Relaxed point defects in Li11Ti24N36 (P2/m)

Each is one defect in a periodic cell, named by the atoms that it adds and removes. Nearby atoms may have rearranged, and its site needn't be the most stable one. Unless it was free, the lattice is the bulk crystal's, which may come from another functional.

One interstitial H atom (HLi22N72Ti48), relaxed in r2SCAN with the lattice free:
143
Lattice="5.1916 2.996 -0.0133 0 5.9919 0 -5.3463 0 44.6472" pbc="T T T"
H 3.04 5.988 0.466
N 3.338 5.988 1.449
N 0.726 1.483 1.501
N 3.37 2.992 1.532
N 0.726 4.5 1.501
Ti 1.621 2.992 2.384
Ti 4.205 4.459 2.407
Ti 1.556 5.988 2.421
Ti 4.205 7.517 2.407
N -0.13 2.992 3.759
N 2.476 4.493 3.752
N -0.109 5.988 3.757
N 2.476 7.482 3.752
Ti 3.346 5.988 5.05
Ti 0.749 1.495 5.077
Ti 3.339 2.992 5.077
Ti 0.749 4.489 5.077
N 1.617 2.992 6.025
N 4.212 4.488 6.019
N 1.614 5.988 6.026
N 4.212 7.488 6.019
Li 2.485 4.496 7.445
Li 2.485 7.48 7.445
Li -0.117 2.992 7.452
Li -0.111 5.988 7.45
N 0.755 1.494 8.904
N 3.351 2.992 8.898
N 0.755 4.49 8.904
N 3.351 5.988 8.897
Ti 1.623 2.992 9.844
Ti 1.623 5.988 9.845
Ti -0.973 1.494 9.851
Ti -0.973 4.49 9.851
N -0.105 2.992 11.18
N 2.491 4.49 11.173
N -0.105 5.988 11.18
N 2.491 7.486 11.173
Ti 0.763 1.494 12.503
Ti 3.359 2.992 12.496
Ti 0.763 4.49 12.503
Ti 3.359 5.988 12.496
N 1.631 2.992 13.449
N 1.631 5.988 13.449
N -0.964 1.494 13.455
N -0.964 4.49 13.455
Li -0.095 2.992 14.888
Li 2.501 4.49 14.881
Li -0.095 5.988 14.887
Li 2.501 7.486 14.881
N -1.821 2.992 16.334
N 0.775 4.49 16.327
N -1.821 5.988 16.334
N 0.775 7.486 16.327
Ti -0.953 1.494 17.277
Ti 1.643 2.992 17.271
Ti -0.953 4.49 17.277
Ti 1.643 5.988 17.271
N -0.085 2.992 18.603
N 2.511 4.49 18.596
N -0.085 5.988 18.603
N 2.511 7.486 18.596
Ti -1.812 2.992 19.934
Ti 0.784 4.49 19.928
Ti -1.812 5.988 19.934
Ti 0.784 7.486 19.928
N -0.944 1.494 20.879
N 1.652 2.992 20.872
N -0.944 4.49 20.879
N 1.652 5.988 20.872
Li -2.67 1.494 22.322
Li -0.075 2.992 22.315
Li -2.67 4.49 22.322
Li -0.075 5.988 22.315
N -1.801 2.992 23.757
N 0.795 4.49 23.75
N -1.801 5.988 23.757
N 0.795 7.486 23.75
Ti -0.933 1.494 24.702
Ti 1.663 2.992 24.695
Ti -0.933 4.49 24.702
Ti 1.663 5.988 24.695
N -2.66 1.494 26.033
N -0.064 2.992 26.026
N -2.66 4.49 26.033
N -0.064 5.988 26.026
Ti -1.792 2.992 27.359
Ti 0.804 4.49 27.352
Ti -1.792 5.988 27.359
Ti 0.804 7.486 27.352
N -0.924 1.494 28.302
N 1.672 2.992 28.296
N -0.924 4.49 28.302
N 1.672 5.988 28.296
Li -2.65 1.494 29.75
Li -0.055 2.992 29.743
Li -2.65 4.49 29.75
Li -0.055 5.988 29.743
N -1.781 2.992 31.18
N 0.815 4.49 31.174
N -1.781 5.988 31.18
N 0.815 7.486 31.174
Ti -3.509 2.992 32.134
Ti -0.913 4.49 32.127
Ti -3.509 5.988 32.134
Ti -0.913 7.486 32.127
N -0.045 2.992 33.448
N -0.045 5.988 33.448
N -2.641 1.494 33.455
N -2.641 4.49 33.455
Ti -1.773 2.992 34.786
Ti 0.823 4.49 34.78
Ti -1.773 5.988 34.786
Ti 0.823 7.486 34.78
N -3.5 2.992 35.729
N -0.905 4.49 35.723
N -3.5 5.988 35.729
N -0.905 7.486 35.723
Li -2.632 1.494 37.199
Li -0.039 2.992 37.194
Li -2.632 4.49 37.199
Li -0.039 5.988 37.194
N -4.36 1.494 38.602
N -1.768 2.992 38.597
N -4.36 4.49 38.602
N -1.768 5.988 38.596
Ti -3.493 2.992 39.564
Ti -0.899 4.49 39.569
Ti -3.493 5.988 39.563
Ti -0.899 7.486 39.569
N -0.034 2.992 40.843
N -0.037 5.988 40.839
N -2.621 1.494 40.864
N -2.621 4.489 40.864
Ti -4.347 1.489 42.207
Ti -4.347 4.495 42.207
Ti -1.771 5.988 42.25
Ti -1.781 2.992 42.258
N -3.517 2.992 43.092
N -0.871 4.491 43.133
N -3.502 5.988 43.106
N -0.871 7.485 43.133
Li -5.112 2.992 44.543
Li -0.153 8.984 44.598
